Relaxed crystal structures

YbOsB2 (Pnma), relaxed in r2SCAN:
{"group": "Pnma", "cell": {"a": 5.813, "b": 5.234, "c": 6.31}, "sites": [["Yb", "4c", 0.0107, 0.25, 0.1625], ["Os", "4c", 0.1804, 0.25, 0.6874], ["B", "8d", 0.1349, 0.5769, 0.4618]]}

YbOsSi2 (Cmcm), relaxed in r2SCAN:
{"group": "Cmcm", "cell": {"a": 4.157, "b": 17.63, "c": 3.881}, "sites": [["Yb", "4c", 0, 0.1043, 0.25], ["Os", "4c", 0, 0.3269, 0.25], ["Si", "4c", 0, 0.4615, 0.25], ["Si", "4c", 0, 0.7534, 0.25]]}

LuHfOs2 (Fm-3m), no spin, relaxed in r2SCAN:
{"group": "Fm-3m", "cell": {"a": 6.549}, "sites": [["Lu", "4a", 0, 0, 0], ["Hf", "4b", 0.5, 0.5, 0.5], ["Os", "8c", 0.25, 0.25, 0.25]]}

LuTaOs2 (Fm-3m), no spin, relaxed in r2SCAN:
{"group": "Fm-3m", "cell": {"a": 6.464}, "sites": [["Lu", "4a", 0, 0, 0], ["Ta", "4b", 0.5, 0.5, 0.5], ["Os", "8c", 0.25, 0.25, 0.25]]}

YbNiAl2 (Cmcm), relaxed in r2SCAN:
{"group": "Cmcm", "cell": {"a": 4.012, "b": 10.07, "c": 6.962}, "sites": [["Yb", "4c", 0, 0.4444, 0.25], ["Ni", "4c", 0, 0.7183, 0.25], ["Al", "8f", 0, 0.1625, 0.0558]]}

YbTaB2 (Amm2), relaxed in r2SCAN:
{"group": "Amm2", "cell": {"a": 3.098, "b": 3.352, "c": 10.699}, "sites": [["Yb", "2b", 0.5, 0, 0.836], ["Ta", "2a", 0, 0, 0.1089], ["B", "2a", 0, 0, 0.4668], ["B", "2b", 0.5, 0, 0.5396]]}

YbPaOs2 (Fm-3m), relaxed in r2SCAN:
{"group": "Fm-3m", "cell": {"a": 6.783}, "sites": [["Yb", "4a", 0, 0, 0], ["Pa", "4b", 0.5, 0.5, 0.5], ["Os", "8c", 0.25, 0.25, 0.25]]}

LuPaOs2 (Fm-3m), no spin, relaxed in r2SCAN:
{"group": "Fm-3m", "cell": {"a": 6.793}, "sites": [["Lu", "4a", 0, 0, 0], ["Pa", "4b", 0.5, 0.5, 0.5], ["Os", "8c", 0.25, 0.25, 0.25]]}

YbNi2Sn (Fm-3m), relaxed in r2SCAN:
{"group": "Fm-3m", "cell": {"a": 6.389}, "sites": [["Yb", "4a", 0, 0, 0], ["Sn", "4b", 0.5, 0.5, 0.5], ["Ni", "8c", 0.25, 0.25, 0.25]]}

YbOs2Si (Cmcm), relaxed in r2SCAN:
{"group": "Cmcm", "cell": {"a": 4.133, "b": 9.486, "c": 6.61}, "sites": [["Yb", "4c", 0, 0.4239, 0.25], ["Si", "4c", 0, 0.7136, 0.25], ["Os", "8f", 0, 0.1289, 0.0488]]}

YbPt2Si (Cmcm), no spin, relaxed in r2SCAN:
{"group": "Cmcm", "cell": {"a": 3.857, "b": 10.102, "c": 7.015}, "sites": [["Yb", "4c", 0, 0.4469, 0.25], ["Si", "4c", 0, 0.7299, 0.25], ["Pt", "8f", 0, 0.1452, 0.051]]}

YbNiSb2 (P4/nmm), relaxed in PBE:
{"group": "P4/nmm", "origin": 2, "cell": {"a": 4.354, "c": 9.496}, "sites": [["Yb", "2c", 0.25, 0.25, 0.2597], ["Ni", "2b", 0.75, 0.25, 0.5], ["Sb", "2a", 0.75, 0.25, 0], ["Sb", "2c", 0.25, 0.25, 0.6421]]}

YbMnSb2 (P4/nmm), relaxed in r2SCAN:
{"group": "P4/nmm", "origin": 2, "cell": {"a": 4.317, "c": 10.633}, "sites": [["Yb", "2c", 0.25, 0.25, 0.2256], ["Mn", "2b", 0.75, 0.25, 0.5], ["Sb", "2a", 0.75, 0.25, 0], ["Sb", "2c", 0.25, 0.25, 0.6607]]}
